Relaxed structures: Immm CsO(010) on F-43m AlSb(110)

5 cells of CsO(010) on 6 of AlSb(110), with [001] along [1-1-2]; the film is strained by +0.9% and −0.2% in the plane and +0.0% along its normal. The learned potential PET-MAD placed the film on the substrate, for up to three pairs of terminations. DFT then relaxed up to 6 Å on each side of the interface, with the rest of the substrate held and the rest of the film rigid, and the same atoms of each slab alone.

The interface (66 Al, 60 Cs, 60 O and 66 Sb atoms), relaxed in r2SCAN+rVV10:
252
Lattice="4.3594 6.1652 0 -17.4378 12.3304 0 0 0 56" pbc="T T F"
Sb -2.184 1.735 7.005
Sb -10.903 7.9 7.005
Sb -6.543 7.9 7.005
Sb -2.184 7.9 7.005
Sb -15.262 14.065 7.005
Sb -10.903 14.065 7.005
Al -0.007 0.486 7.816
Al -8.726 6.652 7.816
Al -4.366 6.652 7.816
Al -0.007 6.652 7.816
Al -13.085 12.817 7.816
Al -8.726 12.817 7.816
Al -2.177 3.056 9.333
Al -10.896 9.221 9.333
Al -6.537 9.221 9.333
Al -2.177 9.221 9.333
Al -15.256 15.386 9.333
Al -10.896 15.386 9.333
Sb -4.357 4.606 9.472
Sb 0.002 4.606 9.472
Sb -13.076 10.772 9.472
Sb -8.717 10.772 9.472
Sb -4.357 10.772 9.472
Sb -13.076 16.937 9.472
Al -0.001 0.02 11.631
Sb -2.178 1.57 11.586
Al -8.72 6.186 11.631
Al -4.36 6.186 11.631
Al -0.001 6.186 11.631
Sb -10.897 7.736 11.586
Sb -6.538 7.736 11.586
Sb -2.178 7.736 11.586
Al -13.079 12.351 11.631
Al -8.72 12.351 11.631
Sb -15.257 13.901 11.586
Sb -10.897 13.901 11.586
Al -2.18 3.083 13.788
Al 2.18 3.083 13.788
Sb -4.359 4.624 13.788
Sb 0 4.624 13.788
Al -10.899 9.248 13.788
Al -6.539 9.248 13.788
Al -2.18 9.248 13.788
Sb -13.078 10.789 13.788
Sb -8.719 10.789 13.788
Sb -4.359 10.789 13.788
Al -10.899 15.413 13.788
Sb -13.078 16.954 13.788
Al 0 0 15.968
Sb -2.18 1.541 15.968
Al -8.719 6.165 15.968
Al -4.359 6.165 15.968
Al 0 6.165 15.968
Sb -10.899 7.707 15.968
Sb -6.539 7.707 15.968
Sb -2.18 7.707 15.968
Al -13.078 12.33 15.968
Al -8.719 12.33 15.968
Sb -15.258 13.872 15.968
Sb -10.899 13.872 15.968
Al -2.18 3.083 18.148
Al 2.18 3.083 18.148
Sb -4.359 4.624 18.148
Sb 0 4.624 18.148
Al -10.899 9.248 18.148
Al -6.539 9.248 18.148
Al -2.18 9.248 18.148
Sb -13.078 10.789 18.148
Sb -8.719 10.789 18.148
Sb -4.359 10.789 18.148
Al -10.899 15.413 18.148
Sb -13.078 16.954 18.148
Al 0 0 20.327
Sb -2.18 1.541 20.327
Al -8.719 6.165 20.327
Al -4.359 6.165 20.327
Al 0 6.165 20.327
Sb -10.899 7.707 20.327
Sb -6.539 7.707 20.327
Sb -2.18 7.707 20.327
Al -13.078 12.33 20.327
Al -8.719 12.33 20.327
Sb -15.258 13.872 20.327
Sb -10.899 13.872 20.327
Al -2.18 3.083 22.507
Al 2.18 3.083 22.507
Sb -4.359 4.624 22.507
Sb 0 4.624 22.507
Al -10.899 9.248 22.507
Al -6.539 9.248 22.507
Al -2.18 9.248 22.507
Sb -13.078 10.789 22.507
Sb -8.719 10.789 22.507
Sb -4.359 10.789 22.507
Al -10.899 15.413 22.507
Sb -13.078 16.954 22.507
Al -8.698 6.191 24.631
Al -8.753 12.376 24.613
Sb -2.201 1.558 24.722
Al -4.336 6.131 24.741
Al 0.009 6.128 24.698
Al 4.34 6.162 24.687
Sb -10.897 7.707 24.667
Sb -6.505 7.709 24.662
Sb -2.158 7.695 24.697
Al -13.089 12.335 24.686
Sb -15.272 13.882 24.721
Sb -10.923 13.909 24.7
Sb -4.298 10.723 26.749
Sb -8.761 10.767 26.736
Al -10.966 9.254 26.837
Al -6.543 9.29 26.802
Sb -13.089 16.872 26.845
Al -2.27 3.076 26.944
Sb -0.011 4.513 26.873
Al -2.1 9.208 26.903
Sb -13.089 10.83 26.873
Al -10.86 15.392 26.941
Sb -4.383 4.709 27.019
Al -15.249 15.282 27.024
Al -8.659 6.7 28.222
Al -8.758 12.893 28.259
Al 0.049 0.411 28.507
Al -0.098 6.578 28.501
Sb -10.871 7.777 29.075
Sb -6.621 8.06 29.112
Al -12.85 12.276 29.118
Sb -2.208 1.623 29.209
Al -4.522 6.397 29.175
Sb -2.252 7.918 29.219
Sb -15.161 13.887 29.329
Sb -10.841 14.084 29.259
O -12.58 11.021 30.339
O -4.755 5.471 30.67
Cs -9.487 10.689 31.076
O -12.191 11.662 31.633
O -5.182 6.282 31.847
Cs -3.688 11.721 31.767
O -1.406 3.846 31.985
Cs -4.146 3.203 32.172
Cs -14.934 11.105 32.179
Cs 1.266 4.323 32.394
Cs -2.361 6.438 32.535
Cs -12.86 14.344 32.517
Cs -0.663 1.22 32.648
Cs -11.914 8.489 32.569
O -9.005 7.978 32.688
Cs -6.318 8.864 32.72
O -1.433 3.878 33.467
O -9.08 9.232 33.467
O -15.392 13.571 33.516
O -14.335 12.847 34.272
O 2.138 5.873 34.84
O -1.397 8.248 34.833
O -4.912 10.465 34.784
O -11.786 15.636 34.878
O -8.26 13.47 34.955
Cs -6.491 4.787 35.441
Cs -9.77 7.265 35.517
Cs -11.089 12.956 35.511
Cs -13.415 10.035 35.645
Cs -2.899 2.443 35.676
Cs -0.613 5.528 35.727
Cs -4.146 7.856 35.683
Cs -7.786 10.633 35.651
Cs -16.758 12.211 35.739
Cs -14.61 15.378 35.716
O 2.125 5.924 36.334
O -1.408 8.356 36.326
O -4.814 10.552 36.274
O -8.336 13.368 36.433
O -11.736 15.612 36.367
O -1.771 3.993 38.069
O -5.258 6.46 38.069
O -8.746 8.926 38.069
O -12.233 11.392 38.069
O -15.721 13.858 38.069
Cs -1.119 1.237 38.824
Cs -4.606 3.703 38.824
Cs 1.061 4.282 38.824
Cs -8.094 6.17 38.824
Cs -2.426 6.748 38.824
Cs -11.581 8.636 38.824
Cs -5.914 9.214 38.824
Cs -15.069 11.102 38.824
Cs -9.402 11.68 38.824
Cs -12.889 14.146 38.824
O -1.767 3.991 39.577
O -5.255 6.457 39.577
O -8.742 8.924 39.577
O -12.23 11.39 39.577
O -15.717 13.856 39.577
O 2.153 5.843 41.262
O -1.335 8.309 41.262
O -4.822 10.775 41.262
O -8.31 13.241 41.262
O -11.797 15.707 41.262
Cs -2.862 2.432 42.017
Cs -6.35 4.899 42.017
Cs -0.683 5.553 42.017
Cs -9.838 7.365 42.017
Cs -4.17 8.019 42.017
Cs -13.325 9.831 42.017
Cs -7.658 10.485 42.017
Cs -16.813 12.297 42.017
Cs -11.145 12.951 42.017
Cs -14.633 15.417 42.017
O 2.156 5.841 42.77
O -1.331 8.307 42.77
O -4.819 10.773 42.77
O -8.306 13.239 42.77
O -11.794 15.705 42.77
O -1.771 3.993 44.455
O -5.258 6.46 44.455
O -8.746 8.926 44.455
O -12.233 11.392 44.455
O -15.721 13.858 44.455
Cs -1.098 1.25 45.181
Cs -4.585 3.716 45.181
Cs 1.045 4.277 45.186
Cs -8.073 6.182 45.181
Cs -2.442 6.742 45.186
Cs -11.561 8.648 45.181
Cs -5.93 9.209 45.186
Cs -15.048 11.114 45.181
Cs -9.417 11.675 45.186
Cs -12.905 14.141 45.186
O -1.771 3.991 45.966
O -5.258 6.457 45.966
O -8.746 8.923 45.966
O -12.233 11.389 45.966
O -15.721 13.855 45.966
O 2.144 5.839 47.48
O -1.343 8.305 47.48
O -4.831 10.771 47.48
O -8.319 13.238 47.48
O -11.806 15.704 47.48
Cs -2.915 2.384 48.441
Cs -6.402 4.85 48.441
Cs -9.89 7.316 48.441
Cs -13.377 9.782 48.441
Cs -16.865 12.248 48.441
Cs -0.633 5.612 48.458
Cs -4.12 8.078 48.458
Cs -7.608 10.544 48.458
Cs -11.095 13.01 48.458
Cs -14.583 15.476 48.458
O 2.153 5.85 48.984
O -1.334 8.316 48.984
O -4.822 10.783 48.984
O -8.31 13.248 48.984
O -11.797 15.715 48.984

The strained slab of Immm CsO(010) alone (60 Cs and 60 O atoms), relaxed in r2SCAN+rVV10:
120
Lattice="4.3594 6.1652 0 -17.4378 12.3304 0 0 0 30.24" pbc="T T F"
O -1.784 3.983 6.536
O -5.277 6.442 6.536
O -8.762 8.911 6.536
O -12.242 11.387 6.536
O -15.734 13.847 6.535
Cs -1.079 1.284 7.115
Cs -4.568 3.742 7.123
Cs 0.998 4.215 7.116
Cs -8.059 6.209 7.116
Cs -2.497 6.678 7.11
Cs -11.544 8.683 7.111
Cs -5.981 9.141 7.116
Cs -15.024 11.149 7.105
Cs -9.462 11.611 7.121
Cs -12.952 14.085 7.126
O -1.784 3.983 8.03
O -5.276 6.443 8.031
O -8.764 8.908 8.03
O -12.248 11.378 8.03
O -15.738 13.841 8.029
O 2.134 5.829 9.545
O -1.347 8.304 9.545
O -4.843 10.76 9.546
O -8.327 13.231 9.546
O -11.82 15.688 9.546
Cs -2.888 2.42 10.361
Cs -6.384 4.89 10.363
Cs -0.682 5.55 10.361
Cs -9.867 7.351 10.361
Cs -4.164 8.01 10.361
Cs -13.359 9.82 10.359
Cs -7.659 10.479 10.362
Cs -16.844 12.279 10.358
Cs -11.141 12.942 10.365
Cs -14.636 15.407 10.365
O 2.136 5.831 11.044
O -1.348 8.303 11.044
O -4.843 10.76 11.044
O -8.324 13.234 11.045
O -11.816 15.694 11.044
O -1.791 3.974 12.787
O -5.278 6.44 12.787
O -8.766 8.906 12.787
O -12.253 11.372 12.787
O -15.741 13.838 12.787
Cs -1.138 1.218 13.542
Cs -4.626 3.684 13.542
Cs 1.041 4.262 13.541
Cs -8.114 6.15 13.542
Cs -2.446 6.729 13.541
Cs -11.601 8.616 13.542
Cs -5.934 9.194 13.541
Cs -15.089 11.082 13.542
Cs -9.421 11.661 13.541
Cs -12.909 14.127 13.541
O -1.787 3.972 14.295
O -5.275 6.438 14.295
O -8.762 8.904 14.295
O -12.25 11.37 14.295
O -15.737 13.836 14.295
O 2.133 5.823 15.98
O -1.355 8.289 15.98
O -4.842 10.755 15.98
O -8.33 13.222 15.98
O -11.817 15.688 15.98
Cs -2.882 2.413 16.734
Cs -6.37 4.879 16.734
Cs -0.702 5.533 16.735
Cs -9.857 7.345 16.734
Cs -4.19 8 16.735
Cs -13.345 9.811 16.734
Cs -7.678 10.466 16.735
Cs -16.833 12.277 16.734
Cs -11.165 12.932 16.735
Cs -14.653 15.398 16.735
O 2.136 5.821 17.488
O -1.351 8.287 17.488
O -4.839 10.754 17.488
O -8.326 13.22 17.488
O -11.814 15.686 17.488
O -1.791 3.974 19.172
O -5.278 6.44 19.172
O -8.766 8.906 19.172
O -12.253 11.372 19.172
O -15.741 13.838 19.172
Cs -1.118 1.23 19.898
Cs -4.605 3.696 19.898
Cs 1.025 4.257 19.903
Cs -8.093 6.162 19.898
Cs -2.462 6.723 19.903
Cs -11.581 8.628 19.898
Cs -5.95 9.189 19.903
Cs -15.068 11.094 19.898
Cs -9.437 11.655 19.903
Cs -12.925 14.121 19.903
O -1.791 3.971 20.684
O -5.278 6.438 20.684
O -8.766 8.904 20.684
O -12.253 11.37 20.684
O -15.741 13.836 20.684
O 2.124 5.82 22.197
O -1.363 8.286 22.197
O -4.851 10.752 22.197
O -8.338 13.218 22.197
O -11.826 15.684 22.197
Cs -2.934 2.365 23.158
Cs -6.422 4.831 23.158
Cs -0.653 5.593 23.175
Cs -9.91 7.297 23.158
Cs -4.14 8.059 23.175
Cs -13.397 9.763 23.158
Cs -7.628 10.525 23.175
Cs -16.885 12.229 23.158
Cs -11.115 12.991 23.175
Cs -14.603 15.457 23.175
O 2.133 5.831 23.701
O -1.354 8.297 23.701
O -4.842 10.763 23.701
O -8.329 13.229 23.701
O -11.817 15.695 23.701
